Relaxed crystal structures

KHg2AlS4 (I-42m), relaxed in r2SCAN+rVV10:
{"group": "I-42m", "cell": {"a": 6.702, "c": 8.522}, "sites": [["K", "2a", 0, 0, 0], ["Al", "2b", 0, 0, 0.5], ["Hg", "4d", 0, 0.5, 0.25], ["S", "8i", 0.2012, 0.2012, 0.3627]]}

KHg2GaS4 (I222), relaxed in r2SCAN+rVV10:
{"group": "I222", "cell": {"a": 7.521, "b": 6.486, "c": 8.285}, "sites": [["K", "2a", 0, 0, 0], ["Ga", "2c", 0, 0, 0.5], ["Hg", "4j", 0, 0.5, 0.3143], ["S", "8k", 0.1806, 0.202, 0.3441]]}

BaHg2S3 (C2), relaxed in r2SCAN+rVV10:
{"group": "C2", "cell": {"a": 7.909, "b": 4.36, "c": 10.04, "beta": 100.86}, "sites": [["Ba", "2b", 0, 0.3213, 0.5], ["Hg", "4c", 0.1534, 0.6636, 0.1592], ["S", "2a", 0, 0.0085, 0], ["S", "4c", 0.2895, 0.3121, 0.3232]]}

SrHg4TeS4 (C2), relaxed in r2SCAN+rVV10:
{"group": "C2", "cell": {"a": 7.484, "b": 4.332, "c": 16.422, "beta": 91.83}, "sites": [["Sr", "2b", 0, 0.729, 0.5], ["Hg", "4c", 0.1616, 0.6102, 0.1087], ["Hg", "4c", 0.0347, 0.208, 0.2998], ["Te", "2a", 0, -0.0116, 0], ["S", "4c", 0.2608, 0.2097, 0.2028], ["S", "4c", 0.821, 0.2308, 0.4021]]}

Sr3Hg12TeS14 (C2), relaxed in r2SCAN+rVV10:
{"group": "C2", "cell": {"a": 7.341, "b": 12.909, "c": 16.257, "beta": 92.55}, "sites": [["Sr", "2b", 0, 0.9242, 0.5], ["Sr", "2b", 0, 0.2574, 0.5], ["Sr", "2b", 0, 0.5913, 0.5], ["Hg", "4c", 0.1605, 0.8704, 0.1029], ["Hg", "4c", 0.1521, 0.22, 0.1006], ["Hg", "4c", 0.137, 0.5469, 0.0993], ["Hg", "4c", 0.0343, 0.7461, 0.2965], ["Hg", "4c", 0.0364, 0.0865, 0.2955], ["Hg", "4c", 0.0325, 0.4162, 0.2962], ["Te", "2a", 0, 0.0036, 0], ["S", "2a", 0, 0.3295, 0], ["S", "2a", 0, 0.6636, 0], ["S", "4c", 0.2665, 0.7431, 0.2], ["S", "4c", 0.2646, 0.0918, 0.197], ["S", "4c", 0.2525, 0.4187, 0.1948], ["S", "4c", 0.8178, 0.7587, 0.3993], ["S", "4c", 0.8195, 0.0906, 0.399], ["S", "4c", 0.8179, 0.4253, 0.3996]]}

Sr3Hg9TeS11 (P1), relaxed in r2SCAN+rVV10:
{"group": "P1", "cell": {"a": 7.427, "b": 7.445, "c": 13.283, "alpha": 84.99, "beta": 100.05, "gamma": 120.04}, "sites": [["Sr", "1a", 0.2297, 0.8757, 0.6208], ["Sr", "1a", 0.8964, 0.2042, 0.6197], ["Sr", "1a", 0.5642, 0.5437, 0.6202], ["Hg", "1a", 0.3274, 0.0227, 0.129], ["Hg", "1a", 0.9652, 0.365, 0.1253], ["Hg", "1a", 0.6224, 0.6734, 0.1231], ["Hg", "1a", 0.3797, 0.7518, 0.3678], ["Hg", "1a", 0.0424, 0.0973, 0.367], ["Hg", "1a", 0.7076, 0.4201, 0.3677], ["Hg", "1a", 0.9569, 0.7332, 0.8751], ["Hg", "1a", 0.6213, 0.0937, 0.8731], ["Hg", "1a", 0.302, 0.4297, 0.8748], ["Te", "1a", 1.0009, 0.0049, 0.0043], ["S", "1a", 0.6716, 0.3276, 0.0004], ["S", "1a", 0.3364, 0.6583, 0.0007], ["S", "1a", 0.5865, 0.9858, 0.2482], ["S", "1a", 0.2332, 0.3367, 0.2445], ["S", "1a", 0.8928, 0.648, 0.2414], ["S", "1a", 0.1867, 0.5424, 0.4966], ["S", "1a", 0.8563, 0.8734, 0.495], ["S", "1a", 0.5196, 0.2076, 0.4966], ["S", "1a", 0.9375, 0.533, 0.7409], ["S", "1a", 0.602, 0.8768, 0.7461], ["S", "1a", 0.2785, 0.2141, 0.7455]]}

Sr3Hg9TeS11 (P1), relaxed in r2SCAN+rVV10:
{"group": "P1", "cell": {"a": 11.334, "b": 4.304, "c": 13.273, "alpha": 90.06, "beta": 99.84, "gamma": 79.31}, "sites": [["Sr", "1a", 0, 0, 0], ["Sr", "1a", 0.333, 0.3231, -0.0099], ["Sr", "1a", 0.6652, 0.6649, -0.0037], ["Hg", "1a", -0.0109, 0.2251, 0.5044], ["Hg", "1a", 0.3479, 0.5453, 0.5045], ["Hg", "1a", 0.6691, 0.8675, 0.4953], ["Hg", "1a", 0.1311, 0.7557, 0.7437], ["Hg", "1a", 0.4762, 0.0742, 0.7412], ["Hg", "1a", 0.804, 0.4195, 0.7442], ["Hg", "1a", 0.8515, 0.9037, 0.2505], ["Hg", "1a", 0.2032, 0.1913, 0.2471], ["Hg", "1a", 0.5295, 0.5508, 0.2517], ["Te", "1a", 0.138, 0.628, 0.377], ["S", "1a", 0.4815, 0.9236, 0.3769], ["S", "1a", 0.8039, 0.262, 0.3802], ["S", "1a", 0.8534, 0.7374, 0.6178], ["S", "1a", 0.179, 0.0918, 0.6224], ["S", "1a", 0.5348, 0.3934, 0.6212], ["S", "1a", 0.0784, 0.4605, 0.8736], ["S", "1a", 0.4172, 0.781, 0.8671], ["S", "1a", 0.7511, 0.1226, 0.8736], ["S", "1a", 0.9119, 0.548, 0.1242], ["S", "1a", 0.2555, 0.8595, 0.1126], ["S", "1a", 0.5823, 0.2061, 0.1211]]}

Sr3Hg9TeS11 (C2), relaxed in r2SCAN+rVV10:
{"group": "C2", "cell": {"a": 14.513, "b": 8.283, "c": 10.139, "beta": 89.29}, "sites": [["Sr", "2b", 0, 0.3521, 0.5], ["Sr", "4c", 0.1721, 0.8405, 0.8344], ["Hg", "4c", 0.0894, 0.079, 0.1774], ["Hg", "2b", 0, 0.8495, 0.5], ["Hg", "4c", 0.0801, 0.5834, 0.155], ["Hg", "4c", 0.2401, 0.605, 0.4892], ["Hg", "4c", 0.3249, 0.8446, 0.1874], ["Te", "2a", 0, 0.2579, 0], ["S", "4c", 0.1232, 0.8747, 0.3406], ["S", "2a", 0, 0.7573, 0], ["S", "4c", 0.1443, 0.3828, 0.2965], ["S", "4c", 0.3703, 0.6337, 0.3409], ["S", "4c", 0.1104, 0.607, 0.6348], ["S", "4c", 0.2559, 0.037, 0.0429]]}
